Relaxed point defects in CuBiP2S6 (P-1)

Each is one defect in a periodic cell, named by the atoms that it adds and removes. Nearby atoms may have rearranged, and its site needn't be the most stable one. Unless it was free, the lattice is the bulk crystal's, which may come from another functional.

Bi in place of one Cu atom (Bi7Cu5P12S36, charge -2), loosely relaxed in r2SCAN+rVV10:
60
Lattice="6.895 -7.2041 0.0605 6.4158 0.4226 -9.9447 5.2288 6.4666 9.7823" pbc="T T T"
S 7.598 0.146 -8.265
Bi 9.489 -2.967 -7.771
S 12.613 -3.703 -7.625
Bi 6.431 -0.215 -6.076
P 10.115 -6.131 -5.772
S 8.439 2.163 -5.716
P 10.048 0.926 -5.517
S 8.252 -2.076 -5.233
S 11.501 -5.069 -4.733
S 11.405 1.903 -4.387
P 9.301 -0.713 -4.167
S 4.417 -1.497 -3.909
S 10.96 -1.649 -3.57
Cu 5.704 0.222 -3.091
Cu 12.094 0.188 -2.942
S 8.646 -6.884 -2.823
S 8.012 0.146 -2.803
S 14.302 -0.037 -2.731
S 13.475 -3.474 -2.535
S 7.274 -3.283 -2.474
Bi 9.893 -4.302 -2.355
Bi 9.403 2.804 -2.361
S 4.861 1.174 -1.183
S 11.043 0.976 -1.057
P 6.2 2.716 -0.938
P 6.955 -4.371 -0.825
S 9.91 4.791 -0.591
P 12.271 2.572 -0.454
S 10.478 -2.335 -0.267
S 8.688 -5.091 -0.057
S 4.398 -2.312 -0.047
S 14.134 1.615 0.016
S 7.839 1.919 -0.036
P 12.139 -3.099 0.589
P 6.182 -2.974 0.705
S 13.387 -1.518 0.789
S 7.422 -1.375 0.89
P 12.486 4.597 0.91
Bi 8.699 4.126 1.551
S 4.894 2.978 2.14
Bi 9.137 -3.102 2.292
S 16.207 -0.356 2.295
S 11.303 3.763 2.494
S 10.45 -0.578 2.634
S 4.409 -0.463 2.829
Cu 12.675 -0.8 2.95
Cu 6.669 -0.506 3.002
S 13.579 1.211 3.596
S 7.838 1.348 3.611
P 9.482 0.387 4.192
S 6.681 4.704 4.244
S 7.469 -2.279 4.44
S 10.746 1.445 5.34
P 7.896 5.86 5.307
P 8.829 -1.26 5.542
S 10.532 -2.243 5.964
Cu 11.611 -0.335 6.66
Bi 8.838 2.085 7.642
S 6.348 3.226 7.761
S 10.895 0.535 8.792

Bi in place of one Cu atom (Bi7Cu5P12S36, charge -4), loosely relaxed in r2SCAN+rVV10:
60
Lattice="6.895 -7.2041 0.0605 6.4158 0.4226 -9.9447 5.2288 6.4666 9.7823" pbc="T T T"
S 7.525 -0.675 -9.675
Bi 9.017 -1.897 -7.683
S 11.894 -3.428 -7.535
S 8.307 2.404 -6.154
Bi 7.05 -0.058 -6.041
P 10.321 -6.168 -5.755
P 9.636 0.738 -5.55
S 8.472 -2.467 -4.929
S 11.578 -5.072 -4.555
S 11.039 1.797 -4.432
P 9.535 -0.975 -4.038
S 4.522 -1.521 -3.843
S 11.189 -1.781 -3.247
Cu 5.962 0.179 -3.166
Cu 12.087 0.286 -3.014
S 8.7 -6.85 -2.781
S 14.327 0.119 -2.727
S 8.23 -0.022 -2.629
Bi 9.953 -4.295 -2.396
S 13.636 -3.42 -2.38
Bi 9.298 2.594 -2.338
S 7.259 -3.281 -2.242
S 4.919 1.227 -1.22
S 11.14 1.104 -0.94
P 12.457 2.652 -0.869
P 6.258 2.72 -0.817
P 6.91 -4.332 -0.581
S 4.417 -2.099 -0.373
S 9.741 4.664 -0.426
S 10.554 -2.31 -0.212
S 14.134 1.961 0
S 7.871 1.858 0.072
S 8.581 -5.068 0.294
P 11.526 4.233 0.369
P 12.188 -3.054 0.703
P 5.913 -2.858 0.771
S 7.231 -1.31 0.932
S 13.535 -1.56 0.959
Bi 9.141 -3.106 2.238
S 4.78 3.04 2.247
S 11.563 3.434 2.223
Bi 8.093 3.565 2.3
S 16.497 -0.521 2.486
S 10.489 -0.425 2.671
S 4.396 -0.317 2.807
Cu 12.719 -0.746 3.009
Cu 6.653 -0.508 3.063
S 13.812 1.148 3.559
S 7.79 1.33 3.808
P 9.566 0.416 4.266
S 6.712 4.738 4.396
S 7.445 -2.186 4.514
S 10.842 1.494 5.389
P 8.046 5.895 5.398
P 8.823 -1.204 5.599
S 10.49 -2.206 6.096
Cu 11.631 -0.313 6.773
S 6.386 3.168 7.321
Bi 9.035 2.279 7.627
S 10.869 0.565 8.872

Bi in place of one Cu atom (Bi7Cu5P12S36, charge -1, atomic moments summing to 0.6 μB), loosely relaxed in r2SCAN+rVV10:
60
Lattice="6.895 -7.2041 0.0605 6.4158 0.4226 -9.9447 5.2288 6.4666 9.7823" pbc="T T T"
S 7.433 -0.115 -8.569
Bi 9.518 -2.978 -7.711
S 12.58 -3.69 -7.626
Bi 6.489 -0.103 -6.183
S 8.374 2.051 -5.876
P 10.133 -6.124 -5.761
P 10.03 0.9 -5.549
S 8.209 -2.027 -5.255
S 11.528 -5.055 -4.742
S 11.334 1.952 -4.429
P 9.29 -0.695 -4.167
S 4.465 -1.472 -3.954
S 10.946 -1.62 -3.549
Cu 5.749 0.242 -3.149
Cu 12.054 0.267 -2.969
S 8.67 -6.89 -2.799
S 14.275 0.008 -2.751
S 8.023 0.188 -2.812
S 13.51 -3.446 -2.52
S 7.301 -3.283 -2.466
Bi 9.902 -4.336 -2.331
Bi 9.395 2.9 -2.267
S 4.894 1.168 -1.203
S 11.071 1.031 -1.011
P 6.209 2.723 -0.936
P 6.97 -4.356 -0.81
P 12.387 2.555 -0.529
S 9.974 4.779 -0.447
S 10.486 -2.317 -0.259
S 4.38 -2.309 -0.057
S 8.681 -5.084 0.003
S 14.176 1.614 0.025
S 7.853 1.935 -0.023
P 12.146 -3.096 0.597
P 6.159 -2.963 0.701
S 13.402 -1.521 0.798
S 7.404 -1.359 0.877
P 12.371 4.282 1.036
Bi 8.644 4.104 1.655
S 4.9 2.983 2.144
Bi 9.157 -3.027 2.241
S 16.194 -0.377 2.3
S 10.459 -0.543 2.635
S 11.209 3.567 2.601
S 4.401 -0.484 2.802
Cu 12.685 -0.785 2.96
Cu 6.667 -0.508 2.998
S 13.601 1.229 3.611
S 7.821 1.355 3.63
P 9.469 0.394 4.198
S 6.68 4.725 4.273
S 7.467 -2.278 4.437
P 7.923 5.872 5.318
S 10.749 1.442 5.353
P 8.809 -1.25 5.543
S 10.511 -2.226 6.006
Cu 11.637 -0.333 6.67
Bi 8.922 2.079 7.602
S 6.373 3.294 7.775
S 10.902 0.546 8.788

Bi in place of one Cu atom (Bi7Cu5P12S36, charge -3, atomic moments summing to 0.6 μB), loosely relaxed in r2SCAN+rVV10:
60
Lattice="6.895 -7.2041 0.0605 6.4158 0.4226 -9.9447 5.2288 6.4666 9.7823" pbc="T T T"
S 7.544 -0.688 -9.642
Bi 9.104 -1.93 -7.681
S 11.899 -3.481 -7.49
S 8.267 2.366 -6.188
Bi 7.071 -0.15 -6.07
P 10.286 -6.187 -5.733
P 9.606 0.756 -5.576
S 8.477 -2.458 -4.908
S 11.582 -5.114 -4.558
S 10.999 1.833 -4.44
P 9.548 -0.958 -4.031
S 4.484 -1.55 -3.845
Cu 5.881 0.239 -3.283
S 11.182 -1.772 -3.212
Cu 12.062 0.316 -3.037
S 8.671 -6.883 -2.778
S 8.171 0.003 -2.655
S 14.306 0.139 -2.742
Bi 9.914 -4.315 -2.386
S 13.655 -3.436 -2.418
Bi 9.285 2.505 -2.338
S 7.244 -3.275 -2.216
S 4.905 1.232 -1.241
S 11.147 1.086 -0.913
P 6.251 2.721 -0.859
P 12.45 2.652 -0.851
P 6.921 -4.356 -0.565
S 4.461 -2.097 -0.301
S 9.722 4.673 -0.336
S 10.524 -2.305 -0.194
S 14.128 1.969 0.019
S 7.814 1.852 0.099
S 8.606 -5.064 0.295
P 11.54 4.232 0.407
P 12.183 -3.061 0.646
P 5.941 -2.915 0.82
S 13.51 -1.537 0.905
S 7.321 -1.408 1.012
S 4.918 2.995 2.19
Bi 8.325 3.836 2.208
Bi 9.219 -3.063 2.292
S 11.528 3.412 2.259
S 16.429 -0.578 2.484
S 10.493 -0.393 2.664
S 4.41 -0.323 2.809
Cu 12.711 -0.734 2.986
Cu 6.671 -0.465 3.087
S 13.798 1.157 3.573
S 7.82 1.404 3.768
P 9.55 0.459 4.254
S 6.701 4.734 4.337
S 7.444 -2.176 4.496
S 10.833 1.506 5.404
P 8.008 5.866 5.399
P 8.811 -1.177 5.587
S 10.471 -2.192 6.08
Cu 11.616 -0.321 6.761
S 6.364 3.171 7.342
Bi 9.041 2.271 7.637
S 10.867 0.552 8.882

Bi in place of one P atom (Bi7Cu6P11S36, charge +2), loosely relaxed in r2SCAN+rVV10:
60
Lattice="6.895 -7.2041 0.0605 6.4158 0.4226 -9.9447 5.2288 6.4666 9.7823" pbc="T T T"
S 7.689 -0.837 -8.786
Bi 9.511 -2.555 -7.536
S 12.155 -3.555 -7.435
Cu 6.8 0.056 -6.756
S 8.115 1.911 -6.302
P 10.371 -6.212 -5.561
P 9.928 0.928 -5.578
S 7.715 -1.674 -5.38
S 13.996 -2.142 -5.246
S 14.529 -4.051 -4.597
S 11.158 2.054 -4.504
S 11.675 -5.192 -4.416
P 9.042 -0.652 -4.262
S 4.463 -1.624 -3.792
S 10.716 -1.612 -3.713
Cu 11.949 0.227 -3.109
Cu 5.617 0.224 -3.044
S 7.964 0.331 -2.804
S 14.211 0.042 -2.721
S 8.627 -7.018 -2.649
Bi 9.793 -4.642 -2.355
S 7.092 -3.217 -2.271
Bi 9.561 2.575 -2.019
Bi 6.336 3.147 -1.46
S 4.779 1.202 -1.133
S 11.357 1.045 -0.905
P 12.61 2.684 -0.671
P 6.908 -4.326 -0.626
S 9.98 4.843 -0.201
S 10.509 -2.067 -0.144
S 4.388 -2.139 -0.022
S 7.982 2.03 0.123
S 8.619 -5.053 0.197
S 14.232 1.917 0.228
P 12.268 -2.795 0.63
P 6.05 -2.911 0.843
P 11.608 4.083 0.752
S 7.378 -1.34 1
S 13.617 -1.313 1.022
Bi 9.375 -2.895 2.073
S 5.048 3.136 2.093
Bi 8.522 4.046 2.105
S 11.185 3.004 2.371
S 9.759 6.621 2.613
S 4.299 -0.321 2.692
Cu 6.546 -0.118 2.684
S 10.527 -0.466 2.753
Cu 12.785 -0.586 3.097
S 7.776 1.327 3.843
S 13.926 1.28 3.783
P 9.466 0.333 4.315
S 6.673 4.767 4.333
S 10.772 1.429 5.419
P 7.988 5.792 5.458
P 8.921 -1.282 5.777
S 10.594 -2.209 6.264
Cu 11.641 -0.276 6.83
Bi 9.175 2.301 7.576
S 6.457 3.296 7.591
S 10.856 0.571 8.942

Bi in place of one P atom (Bi7Cu6P11S36, charge -2), loosely relaxed in r2SCAN+rVV10:
60
Lattice="6.895 -7.2041 0.0605 6.4158 0.4226 -9.9447 5.2288 6.4666 9.7823" pbc="T T T"
S 7.611 -0.825 -8.832
S 11.958 -3.848 -7.914
Bi 9.52 -2.481 -7.648
Cu 6.888 0.048 -6.742
S 8.088 1.923 -6.161
P 9.766 0.925 -5.663
P 10.487 -6.188 -5.553
S 7.732 -1.743 -5.404
S 11.109 1.955 -4.542
S 11.787 -5.105 -4.439
P 9.032 -0.671 -4.288
Bi 14.957 -1.425 -3.99
S 10.729 -1.616 -3.73
S 4.607 -1.543 -3.748
Cu 5.763 0.342 -3.113
Cu 11.837 0.279 -3.084
S 8.031 0.273 -2.776
S 8.783 -6.891 -2.679
S 7.364 -3.36 -2.51
Bi 9.433 2.904 -2.452
S 13.99 0.459 -2.436
S 13.48 -3.449 -2.313
Bi 10.025 -4.387 -2.243
S 4.944 1.156 -0.991
S 11.053 1.248 -0.985
P 6.943 -4.395 -0.851
P 6.282 2.677 -0.709
P 12.479 2.691 -0.687
S 10.709 -2.292 -0.26
S 4.305 -2.142 -0.181
S 9.864 4.816 -0.201
S 8.582 -5.108 0.102
S 7.945 1.954 0.15
S 14.006 1.929 0.378
P 5.978 -2.985 0.566
P 11.525 4.097 0.711
P 12.276 -3.072 0.751
S 7.343 -1.461 0.762
S 13.627 -1.556 0.999
Bi 9.152 -2.948 2.225
S 5.032 3.08 2.34
Bi 8.515 3.938 2.255
S 11.171 3.002 2.356
S 10.561 -0.582 2.702
S 4.333 -0.346 2.693
S 9.843 6.534 2.665
Cu 6.609 -0.552 2.921
Cu 12.84 -0.656 3.076
S 7.822 1.249 3.664
S 14.019 1.226 3.716
S 7.183 -2.554 3.866
P 9.437 0.164 4.296
S 6.844 4.784 4.391
S 10.776 1.306 5.351
P 8.143 5.862 5.511
S 11.018 -2.48 6.141
Cu 11.716 -0.449 6.765
Bi 9.026 2.131 7.401
S 6.487 3.383 7.662
S 10.865 0.517 8.731

Bi in place of one P atom (Bi7Cu6P11S36, charge -4), loosely relaxed in r2SCAN+rVV10:
60
Lattice="6.895 -7.2041 0.0605 6.4158 0.4226 -9.9447 5.2288 6.4666 9.7823" pbc="T T T"
S 7.66 -0.874 -8.859
S 12.017 -3.839 -7.877
Bi 9.51 -2.533 -7.641
Cu 6.866 0.022 -6.802
S 8.074 1.894 -6.243
P 9.745 0.911 -5.697
P 10.494 -6.194 -5.617
S 7.715 -1.748 -5.439
S 11.115 1.947 -4.634
S 11.766 -5.089 -4.492
P 8.952 -0.633 -4.285
S 4.602 -1.515 -3.75
Bi 14.963 -1.539 -3.809
S 10.672 -1.565 -3.731
Cu 5.74 0.369 -3.127
Cu 11.751 0.347 -3.024
S 7.994 0.318 -2.808
S 8.805 -6.828 -2.739
S 13.99 0.561 -2.6
Bi 9.864 3.358 -2.582
S 7.4 -3.315 -2.465
Bi 10.185 -4.255 -2.268
S 12.986 -3.362 -2.347
S 4.922 1.142 -0.981
S 11.137 1.109 -0.866
P 7.019 -4.395 -0.831
P 6.194 2.726 -0.753
P 12.5 2.587 -0.7
S 4.361 -2.143 -0.169
S 9.899 4.872 -0.212
S 10.606 -2.264 -0.139
S 7.936 2.076 -0.019
S 8.636 -5.099 0.134
S 14.117 1.927 0.328
P 6.022 -2.995 0.583
P 11.554 4.064 0.653
P 12.226 -3.061 0.77
S 7.376 -1.467 0.825
S 13.621 -1.586 0.969
Bi 8.48 3.792 2.165
Bi 9.17 -2.949 2.326
S 11.183 2.991 2.315
S 5.014 3.076 2.359
S 9.831 6.546 2.609
S 10.546 -0.57 2.71
S 4.33 -0.408 2.685
Cu 6.621 -0.55 2.943
Cu 12.819 -0.675 3.039
S 7.838 1.299 3.534
S 14.004 1.208 3.677
S 7.187 -2.503 3.991
P 9.396 0.185 4.318
S 6.901 4.779 4.34
S 10.756 1.424 5.26
P 8.143 5.89 5.48
S 11.119 -2.251 5.919
Cu 11.754 -0.256 6.671
Bi 9.085 2.201 7.447
S 6.571 3.354 7.67
S 10.947 0.512 8.731

Bi in place of one P atom (Bi7Cu6P11S36, charge +3, atomic moments summing to 0.8 μB), loosely relaxed in r2SCAN+rVV10:
60
Lattice="6.895 -7.2041 0.0605 6.4158 0.4226 -9.9447 5.2288 6.4666 9.7823" pbc="T T T"
S 7.682 -0.839 -8.773
Bi 9.543 -2.515 -7.562
S 12.177 -3.555 -7.463
Cu 6.801 0.013 -6.712
S 8.104 1.903 -6.282
P 10.371 -6.221 -5.58
P 9.925 0.926 -5.576
S 7.735 -1.701 -5.362
S 13.991 -2.147 -5.245
S 14.523 -4.054 -4.583
S 11.643 -5.133 -4.454
S 11.162 2.051 -4.507
P 9.057 -0.659 -4.255
S 4.465 -1.588 -3.724
S 10.734 -1.607 -3.705
Cu 11.963 0.238 -3.114
Cu 5.635 0.288 -3.131
S 8 0.339 -2.794
S 14.213 0.025 -2.71
S 8.63 -6.984 -2.646
Bi 9.787 -4.588 -2.348
S 7.139 -3.226 -2.293
Bi 9.59 2.608 -2.034
Bi 6.366 3.185 -1.449
S 4.827 1.218 -1.187
S 11.344 1.045 -0.901
P 12.596 2.68 -0.661
P 6.921 -4.32 -0.645
S 9.975 4.851 -0.191
S 10.496 -2.079 -0.149
S 4.389 -2.137 -0.042
S 7.995 2.033 0.117
S 8.624 -5.067 0.19
S 14.234 1.913 0.216
P 12.238 -2.787 0.665
P 6.057 -2.904 0.819
P 11.6 4.083 0.763
S 7.384 -1.333 0.976
S 13.576 -1.305 1.074
Bi 9.338 -2.92 2.062
S 5.032 3.125 2.105
Bi 8.538 3.993 2.105
S 11.166 3.004 2.386
S 9.773 6.6 2.619
S 10.498 -0.477 2.74
S 4.286 -0.306 2.673
Cu 6.531 -0.126 2.662
Cu 12.76 -0.635 3.173
S 13.924 1.253 3.723
S 7.766 1.317 3.824
P 9.458 0.333 4.309
S 6.701 4.734 4.377
S 10.752 1.435 5.422
P 7.997 5.813 5.477
P 8.922 -1.287 5.767
S 10.599 -2.208 6.254
Cu 11.643 -0.272 6.823
Bi 9.114 2.224 7.618
S 6.426 3.305 7.607
S 10.867 0.569 8.936

Bi in place of one P atom (Bi7Cu6P11S36, charge +1, atomic moments summing to 0.7 μB), loosely relaxed in r2SCAN+rVV10:
60
Lattice="6.895 -7.2041 0.0605 6.4158 0.4226 -9.9447 5.2288 6.4666 9.7823" pbc="T T T"
S 7.709 -0.911 -8.808
Bi 9.532 -2.56 -7.526
S 12.209 -3.574 -7.436
Cu 6.807 -0.046 -6.772
S 8.145 1.749 -6.475
P 9.814 0.887 -5.665
P 10.387 -6.236 -5.568
S 7.724 -1.757 -5.36
S 13.987 -2.005 -5.175
S 11.101 2.003 -4.579
S 11.697 -5.184 -4.459
S 14.404 -3.781 -4.325
P 9.04 -0.67 -4.277
S 4.489 -1.592 -3.743
S 10.718 -1.613 -3.695
Cu 11.952 0.24 -3.141
Cu 5.658 0.285 -3.064
S 7.988 0.366 -2.828
S 8.624 -7.004 -2.661
S 14.215 0.125 -2.673
Bi 9.809 -4.645 -2.375
S 7.145 -3.183 -2.269
Bi 9.568 2.67 -2.238
Bi 6.29 3.203 -1.45
S 4.783 1.204 -1.134
S 11.273 1.051 -0.982
P 12.549 2.64 -0.711
P 6.938 -4.299 -0.639
S 9.983 4.876 -0.206
S 4.414 -2.159 -0.019
S 10.471 -2.069 -0.044
S 8.011 2.087 0.015
S 8.63 -5.07 0.18
S 14.196 1.908 0.184
P 12.229 -2.812 0.692
P 11.593 4.047 0.718
P 6.083 -2.913 0.851
S 7.418 -1.359 1.027
S 13.585 -1.325 1.067
Bi 8.523 4.02 2.032
Bi 9.34 -2.997 2.174
S 5.017 3.117 2.163
S 11.169 2.963 2.333
S 9.768 6.58 2.61
S 4.38 -0.453 2.733
S 10.536 -0.518 2.811
Cu 6.589 -0.204 2.761
Cu 12.788 -0.646 3.174
S 13.934 1.242 3.774
S 7.792 1.33 3.817
P 9.496 0.378 4.325
S 6.71 4.721 4.37
S 10.774 1.518 5.416
P 8.013 5.784 5.467
P 8.927 -1.173 5.81
S 10.601 -2.121 6.278
Cu 11.654 -0.183 6.799
Bi 9.127 2.302 7.623
S 6.408 3.286 7.563
S 10.869 0.606 8.93

Bi in place of one P atom (Bi7Cu6P11S36, charge -1, atomic moments summing to 0.7 μB), loosely relaxed in r2SCAN+rVV10:
60
Lattice="6.895 -7.2041 0.0605 6.4158 0.4226 -9.9447 5.2288 6.4666 9.7823" pbc="T T T"
S 7.62 -0.822 -8.863
S 12.004 -3.784 -7.843
Bi 9.513 -2.447 -7.655
Cu 6.886 0.037 -6.759
S 8.087 1.912 -6.166
P 9.764 0.92 -5.654
P 10.467 -6.189 -5.558
S 7.73 -1.752 -5.422
S 11.775 -5.103 -4.458
S 11.096 1.943 -4.518
P 9.024 -0.684 -4.295
S 4.586 -1.557 -3.741
S 10.713 -1.631 -3.731
Cu 5.737 0.346 -3.137
Cu 11.822 0.255 -3.046
S 8.002 0.253 -2.781
S 8.782 -6.891 -2.668
S 7.343 -3.348 -2.489
S 13.5 -3.412 -2.361
S 13.978 0.284 -2.418
Bi 9.364 2.8 -2.384
Bi 10.007 -4.386 -2.281
S 4.945 1.195 -1.03
S 11.065 1.208 -0.952
P 6.955 -4.381 -0.824
P 6.28 2.717 -0.753
P 12.471 2.684 -0.711
S 10.678 -2.282 -0.24
S 4.337 -2.134 -0.19
S 9.87 4.815 -0.194
S 8.601 -5.094 0.123
S 7.936 1.975 0.116
S 14.059 1.929 0.28
P 5.999 -2.963 0.588
P 12.271 -3.058 0.734
P 11.537 4.094 0.701
S 7.364 -1.447 0.805
S 13.619 -1.541 0.995
Bi 9.184 -2.97 2.2
Bi 8.544 4.016 2.234
S 11.198 2.997 2.342
S 5.015 3.07 2.308
S 10.57 -0.568 2.679
S 4.343 -0.362 2.706
S 9.839 6.542 2.655
Cu 6.631 -0.569 2.967
Cu 12.832 -0.656 3.08
S 14.006 1.229 3.703
S 7.824 1.267 3.658
S 7.118 -2.566 3.952
P 9.469 0.231 4.252
S 6.823 4.785 4.39
S 10.782 1.325 5.376
P 8.13 5.856 5.511
Bi 8.633 -1.76 5.845
S 11.01 -2.474 6.243
Cu 11.722 -0.437 6.784
Bi 8.993 2.063 7.481
S 6.473 3.325 7.601
S 10.887 0.514 8.783

Bi in place of one P atom (Bi7Cu6P11S36, charge -3, atomic moments summing to 0.7 μB), loosely relaxed in r2SCAN+rVV10:
60
Lattice="6.895 -7.2041 0.0605 6.4158 0.4226 -9.9447 5.2288 6.4666 9.7823" pbc="T T T"
S 7.668 -0.868 -8.847
S 12.038 -3.829 -7.872
Bi 9.534 -2.514 -7.637
Cu 6.87 0.023 -6.785
S 8.076 1.906 -6.228
P 9.741 0.909 -5.697
P 10.485 -6.2 -5.609
S 7.723 -1.75 -5.442
S 11.14 1.933 -4.634
S 11.768 -5.095 -4.497
P 8.96 -0.639 -4.284
Bi 14.986 -1.469 -3.857
S 4.612 -1.521 -3.751
S 10.673 -1.58 -3.735
Cu 5.745 0.368 -3.125
Cu 11.732 0.32 -3.014
S 8.005 0.331 -2.811
S 8.807 -6.847 -2.73
Bi 9.817 3.266 -2.657
S 13.952 0.529 -2.588
S 7.404 -3.309 -2.48
Bi 10.171 -4.287 -2.268
S 13.053 -3.373 -2.348
S 4.924 1.147 -0.985
S 11.078 1.174 -0.896
P 7.013 -4.378 -0.845
P 12.491 2.604 -0.673
P 6.21 2.723 -0.748
S 10.612 -2.267 -0.151
S 4.359 -2.148 -0.173
S 9.917 4.868 -0.206
S 7.929 2.063 0.019
S 8.623 -5.11 0.113
S 14.103 1.919 0.326
P 6.025 -2.989 0.579
P 11.559 4.075 0.681
P 12.231 -3.063 0.764
S 7.376 -1.461 0.828
S 13.616 -1.573 0.965
Bi 8.513 3.869 2.17
Bi 9.175 -2.948 2.301
S 11.184 2.996 2.334
S 5.02 3.083 2.358
S 9.833 6.536 2.611
S 10.547 -0.569 2.712
S 4.338 -0.391 2.684
Cu 12.82 -0.676 3.039
Cu 6.626 -0.542 2.957
S 7.843 1.288 3.581
S 14.001 1.204 3.677
S 7.188 -2.482 4.01
P 9.419 0.188 4.317
S 6.903 4.769 4.335
S 10.76 1.414 5.292
P 8.151 5.877 5.484
S 11.142 -2.286 5.909
Cu 11.76 -0.277 6.674
Bi 9.05 2.177 7.419
S 6.481 3.356 7.675
S 10.909 0.547 8.705

Bi in place of one S atom (Bi7Cu6P12S35, charge +1), loosely relaxed in r2SCAN+rVV10:
60
Lattice="6.895 -7.2041 0.0605 6.4158 0.4226 -9.9447 5.2288 6.4666 9.7823" pbc="T T T"
S 7.641 -0.906 -8.99
Bi 9.432 -2.635 -7.686
S 12.042 -3.637 -7.52
Cu 6.876 -0.05 -6.895
S 7.977 1.867 -6.297
P 9.63 0.915 -5.756
P 10.488 -6.176 -5.569
S 7.681 -1.797 -5.478
S 11.018 1.982 -4.699
S 11.779 -5.108 -4.449
P 8.996 -0.722 -4.385
S 10.695 -1.657 -3.849
S 4.551 -1.547 -3.726
Cu 11.928 0.237 -3.413
Cu 5.719 0.344 -3.152
S 14.153 0.114 -2.889
S 7.99 0.236 -2.847
S 8.702 -6.883 -2.702
S 13.553 -3.37 -2.453
Bi 9.29 2.713 -2.521
Bi 9.916 -4.43 -2.256
S 7.313 -3.204 -2.272
S 11.113 1.084 -1.221
S 4.958 1.207 -1.063
P 12.422 2.621 -0.91
P 6.294 2.744 -0.885
P 6.965 -4.352 -0.662
S 9.875 4.791 -0.301
S 4.355 -2.255 -0.196
S 10.704 -2.276 -0.215
S 8.018 2.001 -0.062
S 14.058 1.82 0
S 8.657 -5.097 0.178
P 11.543 4.032 0.558
P 12.359 -3.078 0.69
P 6.035 -2.955 0.779
S 13.664 -1.51 0.907
Bi 7.307 -0.551 1.322
Bi 9.325 -2.825 2.114
S 11.233 2.927 2.194
S 5.159 3.011 2.231
Bi 8.616 4.187 2.18
S 9.844 6.579 2.585
S 4.292 -0.49 2.717
S 10.717 -0.515 2.748
Cu 12.954 -0.675 3.036
S 7.871 1.229 3.583
S 14.028 1.239 3.657
Cu 6.219 -0.578 3.906
P 9.603 0.347 4.244
S 7.566 -2.347 4.437
S 6.819 4.776 4.361
S 10.825 1.493 5.355
P 8.103 5.866 5.49
P 8.839 -1.242 5.597
S 10.518 -2.17 6.182
Cu 11.669 -0.25 6.748
S 6.397 3.287 7.402
Bi 9.029 2.231 7.613
S 10.887 0.567 8.844

Bi in place of one S atom (Bi7Cu6P12S35, charge +3), loosely relaxed in r2SCAN+rVV10:
60
Lattice="6.895 -7.2041 0.0605 6.4158 0.4226 -9.9447 5.2288 6.4666 9.7823" pbc="T T T"
S 7.685 -0.948 -8.959
Bi 9.552 -2.75 -7.764
S 12.216 -3.636 -7.487
Cu 6.831 -0.077 -6.905
S 8.096 1.821 -6.446
P 10.466 -6.215 -5.667
P 9.754 0.9 -5.644
S 7.686 -1.799 -5.509
S 11.829 -5.152 -4.6
S 11.021 1.99 -4.536
P 8.938 -0.725 -4.372
S 4.48 -1.581 -3.809
S 10.685 -1.619 -3.829
Cu 5.721 0.274 -3.366
Cu 11.878 0.241 -3.097
S 8.691 -6.79 -2.771
S 7.938 0.224 -2.848
Bi 9.92 -4.204 -2.737
S 14.172 0.167 -2.693
S 13.457 -3.392 -2.428
Bi 9.235 2.687 -2.31
S 7.405 -3.269 -2.234
S 4.888 1.16 -1.224
S 11.068 1.077 -1.041
P 12.404 2.632 -0.86
P 6.232 2.706 -0.871
P 7.266 -4.505 -0.581
S 9.849 4.833 -0.34
S 10.287 -2.83 -0.095
S 4.558 -2.242 -0.107
S 7.867 1.942 0.038
S 14.048 1.833 0.082
P 11.493 4.059 0.562
P 12.151 -3.152 0.651
P 6.231 -3.045 0.778
S 13.308 -1.533 0.895
Bi 3.199 1.4 0.969
S 7.501 -1.433 1.098
Bi 8.536 4.114 2.109
S 11.099 3.019 2.236
S 5.056 2.873 2.266
S 9.787 6.571 2.481
S 4.398 -0.463 2.738
S 10.519 -0.342 2.736
Bi 9.219 -2.651 2.791
Cu 6.663 -0.344 3.015
Cu 12.771 -0.587 3.085
S 14.011 1.281 3.646
S 7.812 1.512 3.723
P 9.478 0.567 4.323
S 6.713 4.848 4.309
S 7.324 -2.056 4.562
S 10.841 1.55 5.434
P 8.041 5.877 5.445
P 8.739 -1.073 5.674
S 10.402 -2.154 6.018
Cu 11.621 -0.315 6.759
S 6.353 3.283 7.46
Bi 9.114 2.217 7.632
S 10.954 0.597 8.872

Bi in place of one S atom (Bi7Cu6P12S35, charge -1), loosely relaxed in r2SCAN+rVV10:
60
Lattice="6.895 -7.2041 0.0605 6.4158 0.4226 -9.9447 5.2288 6.4666 9.7823" pbc="T T T"
S 7.623 -0.988 -8.869
Bi 9.535 -2.566 -7.621
S 12.14 -3.633 -7.547
Cu 6.895 -0.037 -6.773
S 8.037 1.866 -6.104
P 9.755 0.915 -5.655
P 10.525 -6.171 -5.593
S 7.762 -1.794 -5.419
S 11.063 2.009 -4.572
S 11.847 -5.124 -4.532
P 9.08 -0.717 -4.317
S 10.772 -1.632 -3.788
S 4.52 -1.531 -3.727
Cu 11.901 0.255 -3.182
Cu 5.766 0.356 -3.23
S 14.158 0.16 -2.859
S 8.018 0.209 -2.801
S 8.662 -6.88 -2.74
S 13.576 -3.352 -2.418
Bi 9.269 2.706 -2.38
S 7.291 -3.265 -2.311
Bi 9.868 -4.402 -2.135
S 11.104 1.062 -1.084
S 5.053 1.18 -1.123
P 6.311 2.749 -0.851
P 12.408 2.61 -0.827
P 6.905 -4.391 -0.683
S 9.891 4.792 -0.271
S 10.635 -2.262 -0.155
S 4.39 -2.167 -0.091
S 14.076 1.875 0.043
S 7.96 1.991 0.06
Bi 8.908 -5.579 0.49
P 11.5 3.978 0.643
P 12.305 -3.046 0.678
P 6.061 -2.95 0.752
S 13.618 -1.501 0.928
S 7.437 -1.458 1.016
S 5.113 3.035 2.244
Bi 8.539 4.072 2.187
Bi 9.309 -3.093 2.28
S 11.138 2.925 2.293
S 9.856 6.509 2.602
S 4.347 -0.42 2.731
S 10.612 -0.383 2.674
Cu 12.855 -0.601 3.015
Cu 6.632 -0.515 3.066
S 14.066 1.248 3.618
S 7.834 1.368 3.663
P 9.542 0.419 4.191
S 6.771 4.829 4.338
S 7.418 -2.257 4.47
S 10.792 1.482 5.401
P 8.766 -1.199 5.527
P 8.077 5.893 5.465
S 10.43 -2.181 6.1
Cu 11.619 -0.325 6.744
Bi 8.976 2.183 7.466
S 6.287 3.324 7.502
S 10.748 0.589 8.79
